Relaxed point defects in In6WO12 (R-3)

Each is one defect in a periodic cell, named by the atoms that it adds and removes. Nearby atoms may have rearranged, and its site needn't be the most stable one. Unless it was free, the lattice is the bulk crystal's, which may come from another functional.

One interstitial F atom (FIn24O48W4, charge -1), loosely relaxed in r2SCAN:
77
Lattice="-4.7587 -8.2424 0 4.7587 -8.2424 0 0 -5.4949 11.9346" pbc="T T T"
W 0 -16.484 0.012
In 0.853 -13.042 0.199
In -2.205 -10.701 0.196
In 1.352 -9.224 0.198
O -1.158 -12.635 0.542
O 2.006 -11.168 0.544
O -0.848 -9.163 0.544
O 0.885 -15.149 1.066
O -4.045 -9.678 1.063
O 3.158 -8.144 1.065
O -0.979 -6.767 1.887
O 1.594 -5.708 1.885
O -0.609 -4.006 1.888
O 0.849 -12.789 2.41
O -1.982 -10.824 2.41
O 1.134 -9.357 2.413
In -1.368 -12.776 2.777
In 2.231 -11.28 2.777
In -0.865 -8.917 2.775
W 0 -5.495 2.981
In 1.36 -14.698 3.168
In -3.893 -10.315 3.165
In 2.53 -7.955 3.166
O -0.841 -14.69 3.514
O 3.625 -9.863 3.512
O -2.786 -8.412 3.513
O 0.599 -7.03 3.971
O -1.631 -5.242 3.969
O 1.034 -4.209 3.97
O -0.833 -12.331 4.842
O 1.579 -11.039 4.842
O -0.743 -9.597 4.841
O 1.218 -14.864 5.403
O -3.96 -10.111 5.401
O 2.744 -8 5.402
In -0.755 -14.393 5.765
In 3.327 -9.942 5.764
In -2.567 -8.636 5.764
W 0.001 -10.989 5.921
F 0 -5.492 5.936
In 2.637 -13.497 6.204
In -3.488 -12.022 6.205
In 0.852 -7.451 6.206
O -2.49 -13.843 6.661
O 3.714 -11.721 6.66
O -1.225 -7.404 6.659
O 0.724 -12.437 6.975
O -1.616 -10.892 6.975
O 0.889 -9.64 6.978
O -1.15 -17.592 7.926
O 1.532 -16.926 7.923
O -0.381 -14.935 7.927
O 2.795 -13.6 8.416
O -3.656 -12.107 8.417
O 0.863 -7.264 8.413
In -2.499 -14.028 8.807
In 3.879 -11.641 8.805
In -1.377 -7.307 8.806
W 0.002 -16.486 8.955
In 0.865 -13.08 9.085
In -2.243 -10.694 9.085
In 1.381 -9.193 9.085
O -1.116 -12.603 9.482
O 1.957 -11.148 9.484
O -0.844 -9.215 9.486
O 0.504 -18.042 10.028
O -1.603 -16.141 10.027
O 1.095 -15.269 10.03
O -3.152 -13.797 10.886
O 4.012 -12.314 10.886
O -0.855 -6.853 10.884
O 0.863 -12.824 11.342
O -2.018 -10.82 11.343
O 1.156 -9.329 11.343
In -1.327 -12.746 11.711
In 2.184 -11.261 11.71
In -0.856 -8.962 11.711

One interstitial F atom (FIn24O48W4, charge +1), loosely relaxed in r2SCAN:
77
Lattice="-4.7587 -8.2424 0 4.7587 -8.2424 0 0 -5.4949 11.9346" pbc="T T T"
W 4.719 -8.305 0.027
In -2.249 -10.737 0.182
In 0.895 -13.153 0.267
In 1.343 -9.274 0.255
O -1.109 -12.644 0.524
O 1.975 -11.224 0.545
O -0.866 -9.235 0.532
O 0.946 -15.225 1.081
O -4.12 -9.759 1.077
O 3.163 -8.14 1.12
O -0.924 -6.846 1.926
O 1.584 -5.638 1.895
O -0.666 -4.052 1.918
O -2.019 -10.868 2.43
O 0.839 -12.843 2.473
O 1.106 -9.409 2.461
In -1.363 -12.787 2.748
In -0.917 -8.955 2.701
In 2.223 -11.349 2.786
W 0.015 -5.519 2.982
In 1.34 -14.781 3.191
In -3.944 -10.348 3.186
In 2.529 -8.02 3.22
O -0.904 -14.667 3.529
O -2.784 -8.49 3.528
O 3.552 -9.952 3.564
O -1.618 -5.362 4.017
O 0.702 -6.941 4.056
O 0.924 -4.212 4.059
O -0.598 -9.407 4.823
O -0.96 -12.22 4.951
O 1.574 -11.29 5
O 1.13 -14.973 5.358
O -4.015 -10.067 5.396
O 2.798 -8.08 5.429
In -0.866 -14.426 5.71
W -0.047 -10.829 5.815
In 3.37 -10.045 5.821
In -2.603 -8.603 5.81
In 2.58 -13.569 6.13
In -3.434 -11.946 6.175
In 0.886 -7.489 6.175
O 3.871 -11.986 6.545
O -1.156 -7.202 6.518
O -2.725 -13.878 6.561
O -1.779 -10.528 6.885
O 0.955 -9.558 6.945
O 0.559 -13.238 7.042
O 0.359 -11.834 7.466
O -0.918 -17.872 7.947
O 1.493 -16.527 7.913
F -0.858 -15.214 7.86
O 2.803 -13.614 8.444
O -3.589 -12.1 8.426
O 0.825 -7.312 8.414
In -1.337 -7.318 8.741
In -2.615 -14.053 8.824
In 3.899 -11.772 8.768
W 0.045 -16.679 9.095
In -2.039 -10.85 9.07
In 1.364 -9.255 9.102
In 0.948 -13.127 9.305
O -1.112 -12.783 9.531
O 2.019 -11.186 9.547
O -0.848 -9.229 9.476
O -1.636 -16.34 9.972
O 0.824 -15.224 10.045
O 0.711 -18.025 10.075
O -3.177 -13.968 10.921
O 4.104 -12.314 10.904
O -0.99 -6.841 10.891
O -1.976 -10.885 11.344
O 1.128 -9.37 11.36
O 0.884 -12.846 11.453
In 2.224 -11.273 11.741
In -0.874 -8.988 11.728
In -1.365 -12.817 11.756

One interstitial F atom (FIn24O48W4, charge +3), loosely relaxed in r2SCAN:
77
Lattice="-4.7587 -8.2424 0 4.7587 -8.2424 0 0 -5.4949 11.9346" pbc="T T T"
W 4.695 -8.294 0.027
In -2.258 -10.737 0.192
In 0.884 -13.124 0.288
In 1.3 -9.303 0.313
O -1.135 -12.64 0.541
O 1.994 -11.224 0.567
O -0.884 -9.233 0.551
O 0.912 -15.2 1.058
O -4.111 -9.746 1.057
O 3.156 -8.156 1.112
O 1.583 -5.665 1.907
O -0.633 -4.032 1.934
O -0.956 -6.831 1.954
O 0.823 -12.812 2.464
O -2.027 -10.841 2.455
O 1.091 -9.403 2.493
In -1.359 -12.772 2.75
In -0.951 -8.914 2.703
In 2.242 -11.354 2.828
W 0.041 -5.511 2.983
In 1.321 -14.719 3.174
In -3.934 -10.342 3.19
In 2.519 -8.025 3.217
O -0.913 -14.677 3.526
O 3.59 -9.933 3.58
O -2.853 -8.415 3.564
O -1.645 -5.31 3.989
O 0.661 -6.944 4.08
O 0.938 -4.22 4.08
O -0.72 -9.394 4.8
O -0.889 -12.258 4.928
O 1.588 -11.16 4.96
O 2.769 -8.096 5.435
O 1.088 -14.746 5.468
O -3.931 -10.077 5.454
In -0.956 -14.431 5.68
W -0.137 -10.772 5.786
In 3.389 -10.048 5.814
In -2.724 -8.454 5.78
In 2.699 -13.538 6.087
In -3.426 -11.972 6.196
In 0.871 -7.521 6.188
O 3.921 -11.969 6.548
O -1.173 -7.227 6.498
O -2.768 -13.904 6.571
O 0.87 -12.17 7.027
O -1.56 -10.816 7.013
O 0.919 -9.659 6.972
O 0.072 -13.15 7.442
F -0.878 -15.255 7.846
O 1.487 -16.631 7.909
O -0.968 -17.896 7.957
O 2.751 -13.65 8.375
O -3.605 -12.1 8.436
O 0.813 -7.349 8.394
In -1.369 -7.347 8.738
In -2.644 -14.06 8.835
In 3.867 -11.796 8.761
W 0.008 -16.716 9.095
In 1.322 -9.273 9.13
In -2.123 -10.826 9.169
In 1 -13.221 9.45
O -1.092 -12.76 9.497
O 1.934 -11.241 9.5
O -0.878 -9.235 9.49
O -1.644 -16.35 9.986
O 0.653 -18.062 10.098
O 0.848 -15.282 10.056
O -3.148 -13.919 10.919
O 4.041 -12.331 10.879
O -0.94 -6.839 10.859
O -1.98 -10.883 11.369
O 1.127 -9.391 11.357
O 0.86 -12.859 11.523
In 2.21 -11.274 11.745
In -0.864 -8.965 11.746
In -1.392 -12.811 11.801

One interstitial F atom (FIn24O48W4, charge +2, atomic moments summing to 0.9 μB), loosely relaxed in r2SCAN:
77
Lattice="-4.7587 -8.2424 0 4.7587 -8.2424 0 0 -5.4949 11.9346" pbc="T T T"
W 4.701 -8.296 0.029
In -2.262 -10.732 0.194
In 0.884 -13.127 0.291
In 1.314 -9.285 0.293
O -1.131 -12.64 0.544
O -0.887 -9.227 0.543
O 1.977 -11.211 0.567
O 0.925 -15.208 1.066
O -4.126 -9.759 1.062
O 3.159 -8.141 1.12
O -0.952 -6.826 1.949
O 1.58 -5.65 1.913
O -0.659 -4.037 1.943
O 0.832 -12.81 2.468
O -2.019 -10.838 2.45
O 1.088 -9.383 2.476
In -0.946 -8.91 2.702
In -1.359 -12.768 2.753
In 2.23 -11.321 2.81
W 0.028 -5.507 2.989
In 1.329 -14.717 3.182
In -3.928 -10.339 3.186
In 2.517 -8.018 3.214
O -0.911 -14.675 3.522
O -2.846 -8.419 3.549
O 3.601 -9.917 3.567
O -1.633 -5.328 4.018
O 0.664 -6.945 4.081
O 0.938 -4.211 4.078
O -0.743 -9.402 4.812
O -0.883 -12.26 4.919
O 1.575 -11.08 4.918
O 1.093 -14.781 5.448
O -3.927 -10.075 5.45
O 2.766 -8.099 5.435
In -0.951 -14.43 5.67
W -0.101 -10.778 5.782
In 3.402 -10.049 5.8
In -2.703 -8.465 5.773
In 2.691 -13.556 6.112
In -3.413 -11.967 6.201
In 0.874 -7.521 6.198
O 3.917 -11.969 6.54
O -1.167 -7.232 6.514
O -2.77 -13.906 6.57
O 0.894 -12.229 6.986
O -1.554 -10.856 7.016
O 0.89 -9.666 6.997
O 0.106 -13.235 7.394
F -0.916 -15.284 7.846
O 1.49 -16.631 7.904
O -0.955 -17.902 7.951
O 2.754 -13.647 8.39
O -3.611 -12.098 8.44
O 0.815 -7.34 8.408
In -2.631 -14.048 8.836
In 3.865 -11.79 8.763
In -1.371 -7.343 8.753
W 0.014 -16.715 9.094
In 1.321 -9.269 9.141
In -2.101 -10.846 9.167
In 0.97 -13.179 9.424
O -1.109 -12.76 9.545
O 1.949 -11.225 9.519
O -0.883 -9.231 9.501
O -1.643 -16.368 9.993
O 0.834 -15.265 10.033
O 0.66 -18.055 10.1
O -3.18 -13.944 10.915
O 4.048 -12.328 10.888
O -0.982 -6.837 10.88
O -1.986 -10.87 11.383
O 1.12 -9.382 11.371
O 0.87 -12.854 11.515
In -1.401 -12.809 11.784
In 2.215 -11.273 11.751
In -0.873 -8.965 11.756

One interstitial F atom (FIn24O48W4, charge +2, atomic moments summing to 0.9 μB), loosely relaxed in HSE06:
77
Lattice="-4.7587 -8.2424 0 4.7587 -8.2424 0 0 -5.4949 11.9346" pbc="T T T"
W 4.698 -8.301 0.028
In -2.259 -10.745 0.193
In 0.892 -13.119 0.295
In 1.298 -9.29 0.302
O -1.124 -12.643 0.541
O -0.898 -9.23 0.537
O 1.986 -11.203 0.577
O 0.901 -15.193 1.063
O -4.101 -9.747 1.059
O 3.165 -8.176 1.127
O 1.579 -5.622 1.909
O -0.684 -4.053 1.948
O -0.928 -6.84 1.951
O -2.031 -10.842 2.441
O 0.837 -12.805 2.472
O 1.076 -9.38 2.482
In -1.348 -12.758 2.748
In -0.962 -8.91 2.696
In 2.222 -11.306 2.808
W 0.033 -5.503 2.987
In 1.317 -14.714 3.185
In -3.93 -10.323 3.188
In 2.515 -8.023 3.216
O -0.923 -14.671 3.51
O -2.854 -8.41 3.55
O 3.598 -9.918 3.566
O -1.633 -5.366 4.019
O 0.692 -6.918 4.084
O 0.906 -4.194 4.078
O -0.768 -9.41 4.801
O -0.86 -12.264 4.92
O 1.568 -11.048 4.921
O 1.088 -14.772 5.45
O -3.924 -10.071 5.446
O 2.766 -8.1 5.436
In -0.959 -14.43 5.657
W -0.101 -10.766 5.77
In 3.407 -10.05 5.797
In -2.723 -8.448 5.777
In 2.719 -13.581 6.107
In -3.417 -11.962 6.206
In 0.886 -7.516 6.201
O 3.911 -11.974 6.539
O -1.157 -7.244 6.515
O -2.766 -13.899 6.571
O 0.884 -12.229 6.984
O -1.55 -10.878 7.011
O 0.863 -9.663 6.991
O 0.112 -13.225 7.375
O 1.492 -16.604 7.908
F -0.893 -15.275 7.854
O -0.93 -17.908 7.95
O 2.742 -13.653 8.387
O -3.611 -12.094 8.443
O 0.831 -7.342 8.41
In -2.635 -14.036 8.836
In 3.856 -11.799 8.762
In -1.357 -7.341 8.754
W 0.017 -16.718 9.095
In 1.314 -9.274 9.143
In -2.075 -10.868 9.165
In 0.968 -13.186 9.44
O 1.949 -11.228 9.521
O -0.88 -9.237 9.5
O -1.101 -12.768 9.563
O -1.638 -16.406 9.988
O 0.811 -15.257 10.04
O 0.68 -18.042 10.099
O -3.186 -13.916 10.915
O 4.022 -12.351 10.884
O -0.959 -6.854 10.88
O -1.988 -10.869 11.386
O 1.118 -9.387 11.374
O 0.881 -12.856 11.53
In 2.218 -11.268 11.748
In -1.4 -12.809 11.784
In -0.876 -8.98 11.754

One interstitial F atom (FIn24O48W4, charge +1), loosely relaxed in HSE06:
77
Lattice="-4.7587 -8.2424 0 4.7587 -8.2424 0 0 -5.4949 11.9346" pbc="T T T"
W 4.717 -8.304 0.027
In -2.244 -10.75 0.189
In 0.902 -13.153 0.284
In 1.328 -9.271 0.253
O -1.108 -12.659 0.532
O 1.978 -11.214 0.546
O -0.877 -9.234 0.524
O 0.921 -15.21 1.088
O -4.093 -9.74 1.078
O 3.165 -8.158 1.12
O -0.903 -6.853 1.922
O 1.579 -5.624 1.894
O -0.695 -4.069 1.924
O -2.014 -10.878 2.426
O 0.856 -12.84 2.48
O 1.104 -9.395 2.451
In -1.353 -12.791 2.743
In -0.922 -8.952 2.688
In 2.222 -11.326 2.773
W 0.014 -5.52 2.985
In 1.332 -14.787 3.198
In -3.931 -10.333 3.186
In 2.529 -8.02 3.222
O -0.913 -14.663 3.535
O -2.778 -8.492 3.526
O 3.561 -9.946 3.557
O -1.612 -5.4 4.023
O 0.904 -4.196 4.048
O 0.719 -6.927 4.059
O -0.606 -9.405 4.809
O -0.929 -12.227 4.971
O 1.571 -11.232 4.986
O 1.123 -14.994 5.358
O -4.001 -10.073 5.393
O 2.79 -8.092 5.428
In -0.863 -14.437 5.715
W -0.043 -10.813 5.805
In 3.392 -10.043 5.815
In -2.607 -8.606 5.826
In 2.59 -13.592 6.127
In -3.436 -11.95 6.169
In 0.89 -7.49 6.183
O 3.865 -11.99 6.538
O -1.153 -7.208 6.525
O -2.724 -13.874 6.556
O -1.775 -10.548 6.882
O 0.582 -13.247 7.019
O 0.91 -9.548 6.961
O 0.387 -11.88 7.419
O -0.904 -17.876 7.946
O 1.491 -16.533 7.928
F -0.879 -15.212 7.879
O -3.595 -12.081 8.419
O 0.835 -7.306 8.423
O 2.812 -13.621 8.46
In -1.327 -7.318 8.747
In -2.632 -14.022 8.824
In 3.891 -11.779 8.762
W 0.036 -16.686 9.105
In -2.034 -10.844 9.061
In 1.353 -9.252 9.113
In 0.943 -13.124 9.292
O -1.11 -12.76 9.514
O 2.022 -11.178 9.545
O -0.853 -9.227 9.484
O -1.641 -16.379 9.986
O 0.796 -15.21 10.034
O 0.695 -18.016 10.098
O -3.174 -13.927 10.922
O 4.087 -12.335 10.904
O -0.957 -6.859 10.901
O -1.984 -10.885 11.342
O 0.889 -12.848 11.444
O 1.12 -9.372 11.371
In -1.355 -12.812 11.745
In 2.218 -11.27 11.737
In -0.879 -9.001 11.733

One interstitial F atom (FIn24O48W4, charge -1), relaxed in HSE06:
77
Lattice="-4.7587 -8.2424 0 4.7587 -8.2424 0 0 -5.4949 11.9346" pbc="T T T"
In 0.876 -13.03 0.201
In -2.207 -10.726 0.199
In 1.33 -9.21 0.202
O -1.141 -12.651 0.544
O 2.014 -11.145 0.548
O -0.872 -9.168 0.549
O -4.054 -9.68 1.047
O 3.16 -8.136 1.048
O 0.89 -15.156 1.05
O -0.933 -6.795 1.893
O 1.6 -5.653 1.895
O -0.656 -4.031 1.896
O 0.879 -12.801 2.407
O -2.009 -10.847 2.409
O 1.129 -9.325 2.412
In -1.334 -12.782 2.758
In 2.22 -11.25 2.759
In -0.885 -8.943 2.758
W 0.001 -5.495 2.971
In 1.362 -14.711 3.172
In -3.905 -10.31 3.17
In 2.542 -7.949 3.172
O -0.826 -14.69 3.516
O 3.618 -9.853 3.512
O -2.791 -8.423 3.514
O 0.669 -6.962 4
O -1.609 -5.34 3.999
O 0.935 -4.181 4.002
O -0.86 -12.312 4.822
O 1.577 -11.074 4.822
O -0.714 -9.584 4.823
O 1.223 -14.873 5.415
O -3.971 -10.11 5.411
O 2.748 -7.991 5.412
In -0.734 -14.38 5.769
In 3.306 -9.931 5.768
In -2.57 -8.656 5.766
W 0.001 -10.989 5.913
In 2.622 -13.483 6.183
In -3.467 -12.015 6.184
In 0.848 -7.469 6.181
F 0 -5.491 6.164
O -2.44 -13.792 6.655
O 3.641 -11.702 6.657
O -1.203 -7.475 6.651
O 0.67 -12.452 6.957
O -1.605 -10.843 6.957
O 0.928 -9.678 6.96
O 1.53 -16.913 7.95
O -1.138 -17.589 7.951
O -0.386 -14.943 7.952
O 2.754 -13.637 8.379
O -3.668 -12.056 8.381
O 0.913 -7.28 8.376
In -2.515 -13.987 8.776
In 3.851 -11.679 8.776
In -1.328 -7.313 8.773
W 0.002 -16.485 8.973
In 0.842 -13.106 9.085
In -2.254 -10.664 9.086
In 1.416 -9.199 9.087
O -1.129 -12.594 9.48
O 1.957 -11.165 9.483
O -0.828 -9.208 9.483
O 0.568 -18 10.054
O -1.604 -16.214 10.053
O 1.025 -15.233 10.06
O -3.162 -13.789 10.863
O 4.009 -12.329 10.864
O -0.841 -6.848 10.86
O 0.849 -12.809 11.349
O -2.001 -10.815 11.35
O 1.151 -9.347 11.351
In -1.331 -12.746 11.705
In 2.188 -11.264 11.705
In -0.855 -8.959 11.705
W 0 -5.495 11.932

One interstitial F atom (FIn24O48W4, atomic moments summing to 0.8 μB), loosely relaxed in HSE06:
77
Lattice="-4.7587 -8.2424 0 4.7587 -8.2424 0 0 -5.4949 11.9346" pbc="T T T"
W -4.739 -8.231 0.003
In 0.887 -13 0.2
In -2.213 -10.734 0.208
In 1.353 -9.204 0.189
O -1.13 -12.646 0.526
O -0.865 -9.184 0.531
O 2.028 -11.132 0.559
O 0.912 -15.145 1.045
O 3.177 -8.107 1.046
O -4.038 -9.661 1.055
O -0.904 -6.812 1.896
O 1.615 -5.636 1.91
O -0.587 -3.986 1.927
O 0.876 -12.777 2.397
O -2.023 -10.858 2.417
O 1.139 -9.312 2.416
In -0.889 -8.944 2.711
In -1.304 -12.778 2.754
In 2.211 -11.238 2.792
W 0.015 -5.513 2.973
In 1.367 -14.707 3.141
In -3.926 -10.349 3.159
In 2.574 -7.929 3.16
O -0.796 -14.671 3.523
O 3.613 -9.84 3.514
O -2.767 -8.419 3.545
O -1.629 -5.361 3.932
O 0.718 -6.949 4.028
O 0.877 -4.212 4.078
O -0.599 -9.677 4.728
O -0.846 -12.312 4.843
O 1.701 -11.26 4.929
O 1.246 -14.803 5.436
O -3.955 -10.111 5.394
O 2.874 -7.973 5.416
In -2.759 -8.514 5.747
In -0.739 -14.306 5.814
In 3.317 -9.94 5.76
W -0.097 -10.93 5.937
In 2.418 -13.134 6.013
In -3.609 -12.042 6.189
In 1.024 -7.431 6.193
F -0.422 -5.861 6.256
O -2.605 -13.805 6.569
O 3.814 -11.724 6.636
O -0.994 -7.929 6.674
O 1.014 -9.709 6.924
O 0.57 -12.495 6.981
O -1.582 -10.793 7.01
O -1.027 -17.659 7.929
O 1.517 -16.661 7.873
O -0.597 -14.936 7.976
O 2.736 -13.621 8.304
O -3.646 -12.066 8.398
O 0.913 -7.288 8.394
In -2.522 -13.978 8.77
In 3.852 -11.739 8.778
In -1.416 -7.269 8.828
W -0.035 -16.481 8.97
In 0.842 -13.1 9.086
In 1.341 -9.213 9.101
In -2.24 -10.694 9.162
O -1.132 -12.577 9.495
O 1.964 -11.157 9.463
O -0.864 -9.183 9.481
O 0.681 -17.936 10.022
O 1.043 -15.181 10.012
O -1.571 -16.277 10.073
O -3.153 -13.8 10.863
O 4.032 -12.312 10.859
O -0.847 -6.836 10.877
O 1.146 -9.347 11.345
O 0.86 -12.798 11.36
O -1.981 -10.813 11.398
In -1.316 -12.753 11.706
In 2.201 -11.262 11.704
In -0.846 -8.948 11.738

One interstitial F atom (FIn24O48W4, charge +3), loosely relaxed in HSE06:
77
Lattice="-4.7587 -8.2424 0 4.7587 -8.2424 0 0 -5.4949 11.9346" pbc="T T T"
In -1.568 -7.313 0.082
In -2.252 -10.775 0.242
In 0.892 -13.155 0.259
In 1.208 -9.315 0.291
O 1.995 -11.219 0.509
O -1.12 -12.654 0.567
O -0.921 -9.245 0.588
O -3.699 -6.957 1.016
O -4.04 -9.678 1.061
O 3.201 -8.154 1.075
O 1.577 -5.629 1.938
O -0.71 -4.122 1.902
O -0.942 -6.883 2.044
O 0.859 -12.82 2.452
O -2.028 -10.858 2.492
O 1.114 -9.407 2.456
In -1.314 -12.772 2.77
In 2.237 -11.331 2.79
In -0.924 -8.942 2.764
W 0.033 -5.488 3.033
In 1.359 -14.72 3.192
In -3.91 -10.276 3.214
In 2.525 -8.031 3.202
O -0.887 -14.702 3.493
O 3.596 -9.943 3.545
O -2.822 -8.411 3.611
O -1.624 -5.366 4.047
O 0.721 -6.93 4.069
O 0.874 -4.182 4.088
O -0.632 -9.437 4.821
O -0.872 -12.294 4.966
O 1.6 -11.206 4.997
O -3.949 -10.058 5.449
O 2.743 -8.132 5.418
O 1.046 -14.752 5.509
In -0.997 -14.466 5.643
W -0.064 -10.812 5.828
In 3.401 -10.064 5.792
In -2.733 -8.444 5.815
In 2.606 -13.49 6.128
In -3.418 -11.958 6.184
In 0.843 -7.545 6.162
O -1.187 -7.201 6.484
O -2.809 -13.918 6.556
O 3.912 -11.966 6.569
O -1.631 -10.771 6.954
O 0.897 -9.675 7.01
O 0.705 -12.204 7.238
O -0.31 -13.112 7.543
F -0.952 -15.334 7.846
O -0.89 -17.901 7.952
O 1.528 -16.623 7.955
O 2.797 -13.635 8.394
O -3.583 -12.086 8.441
O 0.811 -7.388 8.375
In -1.352 -7.351 8.685
In -2.736 -14.052 8.788
O -0.873 -12.755 8.845
In 3.902 -11.761 8.774
W -0.018 -16.694 9.107
In -2.173 -10.708 9.057
In 1.312 -9.282 9.157
In 1.143 -13.146 9.506
O -0.866 -9.214 9.499
O 2.032 -11.188 9.592
O -1.625 -16.413 10.027
O 0.804 -15.208 10.019
O 0.678 -18.011 10.112
O -3.078 -13.853 10.838
O -0.84 -6.824 10.814
O 4.087 -12.314 10.908
O -1.95 -10.95 11.224
O 1.115 -9.375 11.386
O 0.784 -12.836 11.528
In -0.887 -9.054 11.725
In 2.192 -11.261 11.804
W 4.693 -13.817 11.927

One interstitial Fe atom (FeIn24O48W4, charge +2, atomic moments summing to 3.9 μB), loosely relaxed in r2SCAN:
77
Lattice="-4.7587 -8.2424 0 4.7587 -8.2424 0 0 -5.4949 11.9346" pbc="T T T"
W 0 -16.484 0.012
In 0.861 -13.041 0.2
In -2.208 -10.709 0.199
In 1.345 -9.217 0.196
O -1.134 -12.625 0.565
O 1.982 -11.153 0.561
O -0.85 -9.189 0.566
O 0.933 -15.182 1.07
O -4.107 -9.713 1.063
O 3.153 -8.071 1.059
O -0.947 -6.818 1.879
O 1.618 -5.647 1.885
O -0.688 -4.018 1.889
O 0.832 -12.789 2.463
O -1.969 -10.805 2.461
O 1.146 -9.375 2.46
In -1.351 -12.742 2.812
In 2.194 -11.276 2.807
In -0.839 -8.935 2.811
W -0.002 -5.495 2.768
In 1.307 -14.701 3.185
In -3.866 -10.263 3.183
In 2.561 -8 3.181
O -0.909 -14.659 3.558
O 3.635 -9.934 3.555
O -2.724 -8.368 3.558
O 0.653 -7.01 4.021
O -1.626 -5.33 4.037
O 0.969 -4.17 4.026
O -1.053 -12.25 5.01
O 1.613 -11.276 5.002
O -0.561 -9.456 5.005
Fe 0.01 -5.5 5.211
O 1.059 -14.802 5.414
O -3.827 -10.003 5.412
O 2.77 -8.167 5.412
In -0.975 -14.482 5.767
In 3.514 -10.088 5.765
In -2.537 -8.399 5.767
W 0.002 -10.991 6.043
In 2.265 -13.318 6.21
In -3.142 -11.785 6.215
In 0.883 -7.874 6.213
O -2.977 -13.911 6.371
O 4.012 -12.099 6.381
O -1.042 -6.962 6.379
O 0.487 -12.489 7.13
O -1.538 -10.661 7.136
O 1.056 -9.824 7.134
O -0.772 -17.904 7.842
O 1.617 -16.441 7.844
O -0.847 -15.102 7.843
O 2.739 -13.529 8.359
O -3.564 -12.096 8.362
O 0.831 -7.352 8.362
In -2.585 -14.046 8.747
In 3.938 -11.706 8.736
In -1.349 -7.225 8.74
W 0 -16.484 8.933
In 0.87 -13.021 9.234
In -2.194 -10.727 9.237
In 1.326 -9.224 9.239
O -1.159 -12.662 9.509
O 2.033 -11.158 9.511
O -0.87 -9.149 9.514
O 0.733 -17.893 9.99
O -1.593 -16.412 9.989
O 0.853 -15.14 9.989
O -3.166 -13.965 10.867
O 4.169 -12.247 10.859
O -0.989 -6.754 10.86
O 0.861 -12.781 11.417
O -1.984 -10.838 11.422
O 1.123 -9.353 11.426
In -1.376 -12.812 11.703
In 2.271 -11.276 11.706
In -0.888 -8.885 11.707

One interstitial Fe atom (FeIn24O48W4, charge +4, atomic moments summing to 3.9 μB), loosely relaxed in r2SCAN:
77
Lattice="-4.7587 -8.2424 0 4.7587 -8.2424 0 0 -5.4949 11.9346" pbc="T T T"
W 4.742 -8.236 0.026
In 0.876 -13.038 0.174
In -2.217 -10.694 0.181
In 1.356 -9.225 0.177
O -1.108 -12.61 0.557
O 1.994 -11.162 0.565
O -0.845 -9.198 0.585
O 0.924 -15.191 1.061
O -4.131 -9.721 1.063
O 3.155 -8.05 1.069
O -1.015 -6.787 1.82
O 1.637 -5.616 1.83
O -0.65 -3.994 1.926
O 0.886 -12.819 2.476
O -2.015 -10.84 2.493
O 1.14 -9.378 2.458
W 0.023 -5.551 2.629
In -1.278 -12.73 2.798
In 2.188 -11.255 2.789
In -0.842 -8.985 2.823
In 1.286 -14.736 3.159
In -3.896 -10.238 3.157
In 2.55 -7.995 3.172
O -0.919 -14.649 3.544
O -2.708 -8.367 3.541
O 3.617 -9.931 3.563
O 0.627 -6.971 3.918
O -1.453 -5.357 4.093
O 0.858 -4.336 4.116
O 1.55 -11.332 4.974
O -1.141 -12.257 5.057
O -0.555 -9.388 5.059
Fe -0.018 -5.488 5.274
O 1.077 -14.764 5.364
O -3.812 -10.024 5.36
O 2.748 -8.153 5.385
In -0.997 -14.478 5.734
In 3.523 -10.075 5.748
In -2.535 -8.38 5.735
W 0 -11 6.066
In 2.216 -13.278 6.24
In -3.12 -11.758 6.24
In 0.866 -7.924 6.201
O -0.962 -6.797 6.238
O 1.586 -5.687 6.248
O 3.982 -12.084 6.373
O -1.532 -10.623 7.145
O 1.1 -9.854 7.12
O 0.451 -12.475 7.155
O -0.723 -17.9 7.798
O 1.646 -16.37 7.776
O -0.891 -15.074 7.783
O 2.735 -13.53 8.343
O -3.536 -12.14 8.336
O 0.777 -7.361 8.323
In 3.962 -11.717 8.714
In -2.595 -14.105 8.802
In -1.39 -7.213 8.814
W 0.003 -16.48 8.894
In -2.179 -10.752 9.243
In 1.307 -9.224 9.23
In 0.881 -13.013 9.253
O -1.159 -12.687 9.507
O 2.056 -11.149 9.483
O -0.875 -9.152 9.519
O 0.742 -17.874 9.936
O -1.592 -16.377 9.925
O 0.869 -15.144 9.949
O -0.555 -20.493 10.831
O 3.722 -14.992 10.886
O -3.162 -14.029 10.885
O 0.88 -12.781 11.42
O -1.986 -10.852 11.414
O 1.14 -9.347 11.409
In 2.315 -11.266 11.644
In -1.386 -12.846 11.657
In -0.878 -8.886 11.697
